Relaxed structures from a DFT study of interstitial H at the inversion domain boundary of the type IDB* on (10-10) in GaN (P63mc)

They can include metastable forms and reference structures, such as a clean host or a free molecule. Learned potentials proposed many of the starting structures, and made any amorphous part.

A guest at one site (Ga144HN144, charge +1), relaxed in r2SCAN:
289
Lattice="9.551 0 0 0 10.3685 0 0 0 33.1744" pbc="T T T"
N 0 3.195 0.874
N 3.184 3.195 0.874
N 6.367 3.195 0.874
Ga 0 5.148 0.875
Ga 3.184 5.148 0.875
Ga 6.367 5.148 0.875
N 0 8.38 0.874
N 3.184 8.38 0.874
N 6.367 8.38 0.874
Ga 0 10.333 0.875
Ga 3.184 10.333 0.875
Ga 6.367 10.333 0.875
N 1.592 0.603 1.792
N 4.776 0.603 1.792
N 7.959 0.603 1.792
Ga 1.592 2.555 1.789
Ga 4.776 2.555 1.789
Ga 7.959 2.555 1.789
N 1.592 5.787 1.792
N 4.776 5.787 1.792
N 7.959 5.787 1.792
Ga 1.592 7.74 1.789
Ga 4.776 7.74 1.789
Ga 7.959 7.74 1.789
N 1.592 3.195 3.63
N 4.776 3.195 3.63
N 7.959 3.195 3.63
Ga 1.592 5.148 3.628
Ga 4.776 5.148 3.629
Ga 7.959 5.148 3.628
N 1.592 8.379 3.629
N 4.776 8.379 3.629
N 7.959 8.379 3.629
Ga 1.592 10.333 3.629
Ga 4.776 10.333 3.629
Ga 7.959 10.333 3.629
N 0 0.601 4.548
N 3.184 0.601 4.548
N 6.368 0.601 4.548
Ga 0 2.55 4.535
Ga 3.184 2.55 4.535
Ga 6.368 2.55 4.535
N 0 5.785 4.548
N 3.184 5.785 4.547
N 6.368 5.785 4.547
Ga 0 7.734 4.535
Ga 3.184 7.734 4.534
Ga 6.368 7.734 4.534
N 0 3.201 6.381
N 3.184 3.201 6.381
N 6.368 3.201 6.381
Ga 0 5.145 6.388
Ga 3.183 5.145 6.388
Ga 6.368 5.145 6.388
N 0 8.386 6.38
N 3.183 8.386 6.379
N 6.368 8.386 6.379
Ga 0 10.33 6.389
Ga 3.184 10.33 6.389
Ga 6.368 10.33 6.389
N 1.592 0.589 7.276
N 4.776 0.589 7.276
N 7.959 0.589 7.276
Ga 1.592 2.57 7.26
Ga 4.776 2.57 7.259
Ga 7.959 2.57 7.26
N 1.592 5.773 7.274
N 4.776 5.773 7.273
N 7.959 5.773 7.274
Ga 1.592 7.754 7.258
Ga 4.776 7.754 7.256
Ga 7.959 7.754 7.258
Ga 1.592 0.656 9.214
Ga 4.776 0.656 9.213
Ga 7.959 0.656 9.214
N 1.592 2.637 9.214
N 4.776 2.636 9.213
N 7.959 2.637 9.214
Ga 1.592 5.84 9.212
Ga 4.776 5.84 9.21
Ga 7.959 5.84 9.212
N 1.592 7.821 9.212
N 4.776 7.821 9.208
N 7.959 7.821 9.212
N 0 0.026 10.111
N 3.184 0.027 10.11
N 6.367 0.027 10.11
Ga 0 3.267 10.082
Ga 3.185 3.266 10.083
Ga 6.367 3.266 10.083
N 0 5.212 10.108
N 3.184 5.21 10.106
N 6.367 5.21 10.106
Ga 0 8.451 10.08
Ga 3.186 8.451 10.078
Ga 6.366 8.451 10.078
Ga 0 0.683 11.939
Ga 3.186 0.682 11.939
Ga 6.365 0.682 11.939
N 0 2.631 11.942
N 3.187 2.63 11.943
N 6.365 2.63 11.943
Ga 0 5.866 11.937
Ga 3.186 5.865 11.934
Ga 6.365 5.865 11.934
N 0 7.817 11.942
N 3.187 7.815 11.935
N 6.364 7.815 11.935
Ga 1.595 3.267 12.839
Ga 7.956 3.267 12.839
Ga 1.6 8.459 12.83
Ga 4.776 8.453 12.845
Ga 7.952 8.459 12.83
N 1.592 0.044 12.865
N 4.776 0.039 12.864
N 7.959 0.044 12.865
Ga 4.776 3.27 12.851
N 1.594 5.22 12.855
N 4.776 5.224 12.86
N 7.958 5.22 12.855
Ga 1.6 0.688 14.692
Ga 4.776 0.682 14.691
Ga 7.951 0.688 14.692
N 1.586 2.641 14.703
N 4.776 2.633 14.703
N 7.965 2.641 14.703
Ga 1.613 5.865 14.677
Ga 4.776 5.866 14.688
Ga 7.938 5.865 14.677
N 1.617 7.811 14.678
N 4.776 7.82 14.697
N 7.934 7.811 14.678
Ga 0 8.379 15.522
N 3.181 0.048 15.624
N 6.37 0.048 15.624
Ga 0 3.347 15.551
Ga 3.186 3.274 15.614
Ga 6.365 3.274 15.614
N 3.187 5.224 15.619
N 6.364 5.224 15.619
N 0 5.288 15.611
Ga 3.192 8.463 15.609
Ga 6.36 8.463 15.609
N 0 10.365 15.581
N 3.208 7.811 17.447
N 6.344 7.811 17.447
Ga 3.188 0.688 17.454
Ga 6.364 0.688 17.455
H 0 1.897 17.451
N 3.176 2.641 17.463
N 6.375 2.641 17.463
N 0 2.906 17.458
Ga 0 5.895 17.46
Ga 3.204 5.864 17.45
Ga 6.347 5.864 17.45
N 0 7.911 17.459
Ga 0 10.348 17.461
N 4.776 0.052 18.379
Ga 1.645 3.345 18.415
Ga 4.776 3.268 18.388
Ga 7.906 3.345 18.415
N 4.776 5.219 18.385
N 1.599 5.287 18.387
N 7.952 5.287 18.387
Ga 1.668 8.378 18.431
Ga 7.883 8.378 18.431
Ga 4.776 8.468 18.388
N 1.627 10.363 18.402
N 7.924 10.363 18.402
Ga 1.591 0.684 20.238
Ga 4.776 0.68 20.231
Ga 7.96 0.684 20.238
N 1.593 2.638 20.212
N 4.776 2.631 20.221
N 7.958 2.638 20.212
Ga 4.776 5.861 20.231
N 4.776 7.819 20.219
Ga 1.596 5.861 20.257
Ga 7.956 5.861 20.257
N 1.597 7.808 20.253
N 7.955 7.808 20.253
N 0 0.045 21.137
N 3.183 0.043 21.14
N 6.368 0.043 21.14
Ga 0 3.274 21.144
N 0 5.22 21.146
N 3.188 5.22 21.146
N 6.363 5.22 21.146
Ga 3.19 3.272 21.15
Ga 6.361 3.272 21.15
Ga 0 8.464 21.156
Ga 3.194 8.463 21.16
Ga 6.357 8.463 21.16
Ga 0 0.675 23.004
Ga 3.184 0.675 23.003
Ga 6.367 0.675 23.003
N 0 2.619 22.972
N 3.184 2.618 22.976
N 6.368 2.618 22.976
Ga 0 5.859 23.006
Ga 3.186 5.857 23.005
Ga 6.365 5.857 23.005
N 0 7.804 22.978
N 3.186 7.802 22.982
N 6.365 7.802 22.982
N 1.592 0.043 23.87
N 4.776 0.044 23.871
N 7.959 0.043 23.87
Ga 1.592 3.248 23.872
Ga 4.776 3.247 23.875
Ga 7.96 3.248 23.872
N 1.592 5.229 23.872
N 4.776 5.227 23.874
N 7.959 5.229 23.872
Ga 1.593 8.431 23.876
Ga 4.776 8.431 23.881
Ga 7.959 8.431 23.876
N 1.592 3.181 25.808
N 4.776 3.18 25.811
N 7.96 3.181 25.808
Ga 1.592 5.162 25.828
Ga 4.776 5.161 25.829
Ga 7.959 5.162 25.828
N 1.592 8.366 25.811
N 4.776 8.367 25.815
N 7.959 8.366 25.811
Ga 1.592 10.346 25.827
Ga 4.776 10.348 25.828
Ga 7.959 10.346 25.827
N 0 0.609 26.703
N 3.183 0.609 26.704
N 6.368 0.609 26.704
Ga 0 2.553 26.698
Ga 3.183 2.553 26.698
Ga 6.368 2.553 26.698
N 0 5.793 26.704
N 3.184 5.793 26.705
N 6.368 5.793 26.705
Ga 0 7.737 26.699
Ga 3.183 7.737 26.7
Ga 6.368 7.737 26.7
N 0 3.193 28.537
N 3.184 3.193 28.537
N 6.368 3.193 28.537
N 0 8.377 28.537
N 3.183 8.377 28.538
N 6.368 8.377 28.538
Ga 0 5.142 28.552
Ga 3.184 5.142 28.552
Ga 6.368 5.142 28.552
Ga 0 10.327 28.552
Ga 3.184 10.327 28.552
Ga 6.368 10.327 28.552
N 1.592 0.603 29.455
N 4.776 0.603 29.455
N 7.959 0.603 29.455
Ga 1.592 2.556 29.458
Ga 4.776 2.556 29.458
Ga 7.959 2.556 29.458
N 1.592 5.787 29.456
N 4.776 5.787 29.456
N 7.959 5.787 29.456
Ga 1.592 7.741 29.459
Ga 4.776 7.741 29.459
Ga 7.959 7.741 29.459
N 1.592 3.195 31.293
N 4.776 3.195 31.293
N 7.959 3.195 31.293
Ga 1.592 5.147 31.298
Ga 4.776 5.147 31.298
Ga 7.959 5.147 31.298
N 1.592 8.379 31.293
N 4.776 8.379 31.293
N 7.959 8.379 31.293
Ga 1.592 10.332 31.298
Ga 4.776 10.332 31.298
Ga 7.959 10.332 31.298
N 0 0.603 32.211
N 3.184 0.603 32.211
N 6.367 0.603 32.211
Ga 0 2.556 32.212
Ga 3.184 2.556 32.212
Ga 6.367 2.556 32.212
N 0 5.788 32.211
N 3.184 5.788 32.211
N 6.367 5.788 32.211
Ga 0 7.74 32.212
Ga 3.184 7.74 32.212
Ga 6.367 7.74 32.212

A guest at one site (Ga144HN144, charge +1), relaxed in r2SCAN:
289
Lattice="9.551 0 0 0 10.3685 0 0 0 33.1744" pbc="T T T"
N 0.004 3.201 0.875
N 3.187 3.201 0.876
N 6.371 3.201 0.876
Ga 0.003 5.154 0.876
Ga 3.187 5.154 0.877
Ga 6.371 5.154 0.877
N 0.004 8.385 0.876
N 3.187 8.385 0.876
N 6.371 8.385 0.876
Ga 0.003 10.338 0.877
Ga 3.187 10.338 0.877
Ga 6.371 10.338 0.877
N 1.595 0.609 1.794
N 4.779 0.609 1.794
N 7.963 0.609 1.794
Ga 1.596 2.561 1.791
Ga 4.78 2.561 1.791
Ga 7.963 2.561 1.791
N 1.595 5.793 1.794
N 4.779 5.793 1.794
N 7.963 5.793 1.794
Ga 1.596 7.746 1.791
Ga 4.779 7.746 1.791
Ga 7.963 7.746 1.791
N 1.598 3.201 3.632
N 4.782 3.201 3.631
N 7.966 3.202 3.631
Ga 1.598 5.155 3.631
Ga 4.781 5.155 3.631
Ga 7.965 5.156 3.631
N 1.598 8.386 3.632
N 4.782 8.386 3.632
N 7.965 8.386 3.631
Ga 1.598 10.34 3.631
Ga 4.781 10.34 3.631
Ga 7.965 10.34 3.631
Ga 0.006 2.557 4.538
Ga 3.19 2.557 4.537
Ga 6.374 2.557 4.537
Ga 0.006 7.742 4.538
Ga 3.19 7.742 4.538
Ga 6.374 7.742 4.537
N 0.006 0.608 4.551
N 3.19 0.608 4.551
N 6.374 0.608 4.55
N 0.006 5.792 4.551
N 3.19 5.792 4.55
N 6.374 5.792 4.55
N 0.009 3.209 6.384
N 3.192 3.209 6.383
N 6.377 3.209 6.382
Ga 0.008 5.154 6.392
Ga 3.192 5.153 6.392
Ga 6.376 5.154 6.391
N 0.008 8.394 6.384
N 3.192 8.393 6.383
N 6.376 8.393 6.383
Ga 0.008 10.338 6.392
Ga 3.192 10.337 6.392
Ga 6.376 10.337 6.391
N 1.6 0.597 7.279
N 4.784 0.596 7.278
N 7.967 0.597 7.279
Ga 1.601 2.578 7.262
Ga 4.785 2.577 7.26
Ga 7.968 2.578 7.262
N 1.6 5.781 7.279
N 4.784 5.782 7.278
N 7.967 5.781 7.279
Ga 1.6 7.763 7.262
Ga 4.784 7.763 7.262
Ga 7.968 7.763 7.262
Ga 1.604 0.664 9.217
Ga 4.788 0.664 9.216
Ga 7.97 0.664 9.217
N 1.604 2.646 9.217
N 4.79 2.645 9.213
N 7.971 2.645 9.216
Ga 1.603 5.85 9.216
Ga 4.787 5.85 9.215
Ga 7.97 5.85 9.216
N 1.603 7.83 9.217
N 4.787 7.83 9.216
N 7.97 7.83 9.216
N 0.012 0.037 10.113
N 3.196 0.036 10.112
N 6.379 0.036 10.114
Ga 0.011 3.277 10.083
Ga 3.2 3.277 10.079
Ga 6.38 3.276 10.085
N 0.011 5.221 10.113
N 3.196 5.221 10.111
N 6.378 5.22 10.113
Ga 0.011 8.46 10.086
Ga 3.196 8.46 10.086
Ga 6.378 8.46 10.087
Ga 0.014 0.692 11.941
Ga 3.2 0.689 11.942
Ga 6.379 0.689 11.943
N 0.014 2.643 11.945
N 3.208 2.639 11.937
N 6.381 2.639 11.946
Ga 0.012 5.878 11.941
Ga 3.199 5.879 11.939
Ga 6.378 5.877 11.941
N 0.012 7.827 11.946
N 3.197 7.827 11.945
N 6.379 7.826 11.946
Ga 1.62 3.282 12.821
Ga 7.968 3.28 12.841
Ga 1.605 8.467 12.846
Ga 7.97 8.466 12.849
N 4.79 0.05 12.868
N 1.606 0.052 12.864
N 7.974 0.053 12.867
Ga 4.792 3.281 12.851
N 1.606 5.235 12.861
N 4.788 5.234 12.866
N 7.971 5.233 12.866
Ga 4.788 8.464 12.853
Ga 1.61 0.681 14.694
Ga 4.793 0.689 14.697
Ga 7.976 0.682 14.694
N 1.633 2.64 14.677
N 4.799 2.643 14.705
N 7.989 2.65 14.715
Ga 1.621 5.897 14.682
Ga 4.788 5.88 14.694
Ga 7.957 5.89 14.687
N 1.608 7.838 14.698
N 4.788 7.831 14.704
N 7.966 7.835 14.701
Ga 0.07 3.366 15.474
N 0.019 0.045 15.627
N 3.199 0.052 15.624
N 6.385 0.059 15.628
Ga 3.21 3.287 15.604
Ga 6.378 3.295 15.617
N 3.195 5.235 15.619
N 6.379 5.241 15.625
N 0.017 5.269 15.611
Ga 0.011 8.452 15.609
Ga 3.198 8.466 15.618
Ga 6.376 8.471 15.619
H 8.605 2.308 16.861
N 3.161 2.632 17.448
N 9.435 2.59 17.404
Ga 0.039 0.544 17.489
Ga 3.199 0.672 17.458
Ga 6.371 0.678 17.469
N 6.374 2.646 17.47
Ga 3.186 5.869 17.452
Ga 6.354 5.883 17.458
Ga 9.541 5.879 17.458
N 0.002 7.829 17.463
N 3.188 7.817 17.46
N 6.366 7.829 17.461
N 1.625 0.027 18.4
N 4.783 0.048 18.385
N 7.965 0.038 18.392
Ga 1.643 3.296 18.409
Ga 4.765 3.276 18.385
N 1.574 5.215 18.37
N 4.769 5.225 18.38
N 7.951 5.259 18.394
Ga 1.606 8.435 18.392
Ga 7.951 8.447 18.393
Ga 4.776 8.46 18.388
Ga 7.871 3.348 18.495
Ga 1.592 0.667 20.243
Ga 4.772 0.677 20.234
Ga 7.955 0.672 20.241
N 1.563 2.628 20.199
N 4.762 2.634 20.217
Ga 1.58 5.861 20.236
Ga 4.767 5.865 20.229
N 1.588 7.81 20.223
N 4.771 7.818 20.22
N 7.954 7.826 20.229
N 7.942 2.632 20.256
Ga 7.95 5.883 20.253
N 3.182 0.04 21.144
N 6.362 0.043 21.144
N 9.549 0.042 21.143
Ga 3.174 3.275 21.142
N 3.173 5.221 21.135
N 6.357 5.226 21.142
N 9.542 5.226 21.143
Ga 3.182 8.456 21.145
Ga 6.358 8.462 21.148
Ga 9.549 8.46 21.147
Ga 6.34 3.278 21.168
Ga 9.539 3.281 21.159
Ga 3.179 0.673 23.003
Ga 6.361 0.674 23.004
Ga 9.547 0.674 23.005
N 3.172 2.619 22.967
N 6.356 2.619 22.985
N 9.546 2.619 22.978
Ga 3.176 5.86 22.998
Ga 6.359 5.862 23.004
Ga 9.545 5.862 23.006
N 3.179 7.803 22.974
N 6.362 7.806 22.976
N 9.547 7.806 22.976
N 1.588 0.046 23.872
N 4.77 0.046 23.873
N 7.954 0.047 23.871
Ga 1.585 3.25 23.876
Ga 4.763 3.249 23.876
Ga 7.952 3.249 23.876
N 1.586 5.23 23.871
N 4.767 5.229 23.869
N 7.952 5.23 23.87
Ga 1.588 8.433 23.873
Ga 4.77 8.433 23.874
Ga 7.954 8.434 23.873
N 1.589 3.183 25.81
N 4.769 3.183 25.81
N 7.956 3.183 25.81
Ga 1.589 5.165 25.828
Ga 4.771 5.165 25.827
Ga 7.955 5.165 25.827
N 1.589 8.367 25.81
N 4.772 8.367 25.81
N 7.956 8.367 25.809
Ga 1.589 10.348 25.828
Ga 4.772 10.348 25.828
Ga 7.956 10.348 25.828
N 3.18 0.612 26.705
N 6.364 0.612 26.704
N 9.548 0.612 26.704
Ga 3.18 2.555 26.701
Ga 6.363 2.556 26.698
Ga 9.548 2.556 26.699
N 3.18 5.796 26.705
N 6.363 5.796 26.703
N 9.548 5.796 26.704
Ga 3.181 7.74 26.699
Ga 6.365 7.74 26.698
Ga 9.548 7.74 26.698
N 3.182 3.196 28.538
N 6.366 3.196 28.537
N 9.55 3.196 28.537
N -0.001 8.381 28.537
N 3.183 8.38 28.538
N 6.366 8.381 28.537
Ga 3.182 5.146 28.553
Ga 6.366 5.146 28.552
Ga 9.55 5.146 28.552
Ga 3.182 10.33 28.553
Ga 6.366 10.33 28.552
Ga 9.55 10.33 28.552
N 1.591 0.606 29.456
N 4.775 0.606 29.456
N 7.958 0.606 29.456
Ga 1.591 2.56 29.46
Ga 4.775 2.56 29.459
Ga 7.958 2.56 29.459
N 1.59 5.791 29.456
N 4.774 5.791 29.456
N 7.958 5.791 29.456
Ga 1.591 7.745 29.459
Ga 4.775 7.745 29.459
Ga 7.958 7.745 29.459
N 1.593 3.2 31.294
N 4.777 3.2 31.294
N 7.96 3.2 31.294
Ga 1.593 5.152 31.299
Ga 4.777 5.152 31.299
Ga 7.96 5.152 31.299
N 1.593 8.384 31.294
N 4.777 8.384 31.294
N 7.961 8.384 31.294
Ga 1.593 10.336 31.299
Ga 4.777 10.336 31.299
Ga 7.96 10.336 31.299
N 0.001 0.608 32.212
N 3.185 0.608 32.212
N 6.369 0.608 32.212
Ga 0.001 2.561 32.213
Ga 3.185 2.561 32.214
Ga 6.369 2.561 32.213
N 0.001 5.792 32.212
N 3.185 5.792 32.212
N 6.369 5.792 32.212
Ga 0.002 7.745 32.213
Ga 3.185 7.745 32.213
Ga 6.369 7.745 32.213

A guest at one site (Ga144HN144, charge +1), relaxed in r2SCAN:
289
Lattice="9.551 0 0 0 10.3685 0 0 0 33.1744" pbc="T T T"
N 0.001 3.192 0.868
N 3.188 3.194 0.868
N 6.365 3.194 0.868
Ga 0.001 5.144 0.859
Ga 3.187 5.146 0.86
Ga 6.366 5.146 0.86
N 0.001 8.375 0.871
N 3.188 8.377 0.864
N 6.365 8.377 0.864
Ga 0.001 10.33 0.858
Ga 3.187 10.331 0.854
Ga 6.366 10.331 0.854
N 1.595 0.603 1.782
N 4.776 0.599 1.788
N 7.958 0.603 1.782
Ga 1.597 2.555 1.764
Ga 4.776 2.552 1.777
Ga 7.956 2.555 1.765
N 1.593 5.779 1.792
N 4.776 5.785 1.792
N 7.96 5.779 1.792
Ga 1.6 7.731 1.761
Ga 4.776 7.738 1.776
Ga 7.953 7.731 1.761
N 1.587 3.185 3.626
N 4.777 3.194 3.628
N 7.966 3.185 3.626
Ga 1.601 5.14 3.62
Ga 4.776 5.147 3.621
Ga 7.952 5.14 3.62
N 1.616 8.38 3.608
N 4.776 8.375 3.626
N 7.937 8.38 3.608
Ga 1.616 10.326 3.603
Ga 4.776 10.331 3.618
Ga 7.937 10.326 3.603
N 0.001 0.53 4.533
N 3.187 0.603 4.546
N 6.366 0.603 4.546
Ga 0.001 2.459 4.454
Ga 3.187 2.55 4.531
Ga 6.366 2.55 4.531
N 0.001 5.828 4.515
Ga 3.192 7.728 4.533
Ga 6.361 7.728 4.533
Ga 0.001 7.811 4.456
N 3.182 5.779 4.552
N 6.371 5.779 4.552
H 0.001 3.942 6.239
N 0.001 2.942 6.36
N 3.178 3.201 6.381
N 6.375 3.201 6.381
Ga 3.188 5.146 6.393
Ga 6.365 5.146 6.393
Ga 0.001 5.819 6.4
N 0.001 8.311 6.388
N 3.207 8.398 6.373
N 6.346 8.398 6.373
Ga 0.001 10.307 6.395
Ga 3.204 10.339 6.387
Ga 6.349 10.339 6.387
N 1.597 0.535 7.294
N 7.956 0.535 7.294
N 4.776 0.608 7.284
Ga 1.643 2.512 7.297
Ga 7.91 2.511 7.297
Ga 4.776 2.586 7.28
N 1.628 5.823 7.303
N 4.776 5.77 7.283
N 7.925 5.823 7.303
Ga 4.776 7.751 7.282
Ga 1.66 7.856 7.334
Ga 7.893 7.856 7.334
Ga 4.776 0.669 9.239
N 1.596 2.628 9.219
N 7.957 2.628 9.219
N 4.776 2.65 9.219
Ga 4.776 5.84 9.239
N 4.776 7.822 9.222
Ga 1.595 0.642 9.256
Ga 7.958 0.642 9.256
Ga 1.594 5.862 9.26
Ga 7.959 5.862 9.26
N 1.597 7.845 9.25
N 7.956 7.845 9.25
N 0.001 0.032 10.132
N 3.193 0.032 10.127
N 6.36 0.032 10.127
Ga 0.001 3.266 10.104
Ga 3.185 3.269 10.115
Ga 6.368 3.269 10.115
N 0.001 5.217 10.117
N 3.182 5.216 10.119
N 6.371 5.216 10.119
Ga 0.001 8.464 10.142
Ga 3.2 8.46 10.136
Ga 6.353 8.46 10.136
N 0.001 2.636 11.946
Ga 0.001 0.688 11.981
Ga 3.187 0.685 11.978
Ga 6.366 0.685 11.978
N 3.185 2.633 11.952
N 6.368 2.633 11.952
Ga 0.001 5.863 11.978
Ga 3.186 5.865 11.976
Ga 6.367 5.865 11.976
N 0.001 7.812 11.964
N 3.187 7.815 11.963
N 6.366 7.815 11.963
N 1.593 0.038 12.875
N 4.776 0.038 12.878
N 7.959 0.038 12.875
Ga 1.593 3.268 12.878
Ga 4.776 3.268 12.88
Ga 7.96 3.268 12.878
N 1.594 5.222 12.873
N 4.776 5.221 12.874
N 7.959 5.222 12.873
Ga 1.594 8.453 12.887
Ga 4.776 8.453 12.892
Ga 7.959 8.453 12.887
Ga 1.593 0.677 14.724
Ga 4.776 0.677 14.725
Ga 7.96 0.677 14.724
N 1.592 2.629 14.708
N 4.776 2.629 14.71
N 7.961 2.629 14.708
Ga 1.593 5.861 14.723
Ga 4.776 5.86 14.723
Ga 7.96 5.861 14.723
N 1.593 7.813 14.714
N 4.776 7.812 14.717
N 7.96 7.813 14.714
N 0.001 0.036 15.629
N 3.184 0.036 15.631
N 6.368 0.036 15.631
Ga 0.001 3.268 15.635
Ga 3.184 3.267 15.635
Ga 6.369 3.267 15.635
N 0.001 5.22 15.629
N 3.184 5.22 15.629
N 6.368 5.22 15.629
Ga 0.001 8.452 15.639
Ga 3.184 8.452 15.64
Ga 6.369 8.452 15.64
Ga 0.001 0.675 17.474
Ga 3.184 0.675 17.475
Ga 6.368 0.675 17.475
N 0.001 2.628 17.466
N 3.184 2.628 17.466
N 6.368 2.628 17.466
Ga 0.001 5.859 17.474
Ga 3.185 5.859 17.474
Ga 6.368 5.859 17.474
N 0.001 7.812 17.468
N 3.184 7.812 17.469
N 6.368 7.812 17.469
N 1.593 0.036 18.385
N 4.776 0.036 18.385
N 7.96 0.036 18.385
Ga 1.593 3.267 18.388
Ga 4.776 3.267 18.387
Ga 7.96 3.267 18.388
N 1.593 5.22 18.384
N 4.776 5.22 18.384
N 7.96 5.22 18.384
Ga 1.593 8.452 18.39
Ga 4.776 8.452 18.39
Ga 7.96 8.452 18.39
Ga 1.593 0.674 20.228
Ga 4.776 0.674 20.228
Ga 7.96 0.674 20.228
N 1.593 2.628 20.222
N 4.776 2.628 20.222
N 7.96 2.628 20.222
Ga 1.593 5.858 20.228
Ga 4.776 5.858 20.228
Ga 7.96 5.858 20.228
N 1.593 7.812 20.223
N 4.776 7.812 20.223
N 7.96 7.812 20.223
N 0.001 0.037 21.14
N 3.185 0.037 21.14
N 6.368 0.037 21.14
Ga 0.001 3.272 21.134
Ga 3.185 3.272 21.134
Ga 6.368 3.272 21.134
N 0.001 5.221 21.14
N 3.185 5.221 21.14
N 6.368 5.221 21.14
Ga 0.001 8.456 21.135
Ga 3.185 8.456 21.135
Ga 6.368 8.456 21.135
Ga 0.001 0.676 22.987
Ga 3.185 0.676 22.987
Ga 6.368 0.676 22.987
N 0.001 2.62 22.973
N 3.185 2.62 22.973
N 6.368 2.62 22.973
Ga 0.001 5.86 22.987
Ga 3.185 5.86 22.987
Ga 6.368 5.86 22.987
N 0.001 7.804 22.974
N 3.185 7.804 22.974
N 6.368 7.804 22.974
N 1.593 0.048 23.867
N 4.776 0.048 23.867
N 7.96 0.048 23.867
Ga 1.593 3.251 23.858
Ga 4.776 3.251 23.857
Ga 7.96 3.251 23.858
N 1.593 5.232 23.867
N 4.776 5.232 23.867
N 7.96 5.232 23.867
Ga 1.593 8.435 23.858
Ga 4.776 8.435 23.858
Ga 7.96 8.435 23.858
N 1.593 3.186 25.805
N 4.776 3.186 25.805
N 7.96 3.186 25.805
Ga 1.593 5.167 25.81
Ga 4.776 5.167 25.81
Ga 7.96 5.167 25.81
N 1.593 8.371 25.805
N 4.776 8.371 25.805
N 7.96 8.371 25.805
Ga 1.593 10.352 25.81
Ga 4.776 10.352 25.81
Ga 7.96 10.352 25.81
N 0.001 0.614 26.699
N 3.185 0.614 26.698
N 6.368 0.614 26.698
Ga 0.001 2.558 26.68
Ga 3.185 2.558 26.68
Ga 6.368 2.558 26.68
N 0.001 5.798 26.7
N 3.185 5.798 26.699
N 6.368 5.798 26.699
Ga 0.001 7.742 26.68
Ga 3.184 7.742 26.68
Ga 6.369 7.742 26.68
N 0.001 3.196 28.533
N 3.184 3.196 28.532
N 6.369 3.196 28.532
Ga 0.001 5.145 28.534
Ga 3.184 5.145 28.534
Ga 6.369 5.145 28.534
N 0.001 8.38 28.532
N 3.184 8.38 28.532
N 6.369 8.38 28.532
Ga 0.001 10.329 28.533
Ga 3.184 10.329 28.533
Ga 6.369 10.329 28.533
N 1.593 0.604 29.45
N 4.776 0.605 29.448
N 7.96 0.604 29.45
Ga 1.593 2.558 29.44
Ga 4.776 2.558 29.439
Ga 7.96 2.558 29.44
Ga 1.593 7.742 29.44
Ga 4.776 7.742 29.438
Ga 7.96 7.742 29.44
N 1.593 5.789 29.451
N 4.776 5.789 29.45
N 7.96 5.789 29.451
N 1.593 3.195 31.288
N 4.776 3.196 31.287
N 7.96 3.195 31.288
Ga 1.593 5.147 31.281
Ga 4.776 5.148 31.28
Ga 7.96 5.147 31.281
N 1.593 8.379 31.288
N 4.776 8.38 31.284
N 7.96 8.379 31.288
Ga 1.593 10.332 31.279
Ga 4.776 10.332 31.277
Ga 7.96 10.332 31.279
N 0.001 0.601 32.205
N 3.185 0.603 32.203
N 6.368 0.603 32.203
Ga 0.001 2.554 32.193
Ga 3.186 2.556 32.193
Ga 6.367 2.556 32.193
N 0.001 5.787 32.208
N 3.185 5.787 32.207
N 6.368 5.787 32.207
Ga 0.001 7.74 32.193
Ga 3.186 7.739 32.191
Ga 6.367 7.739 32.191
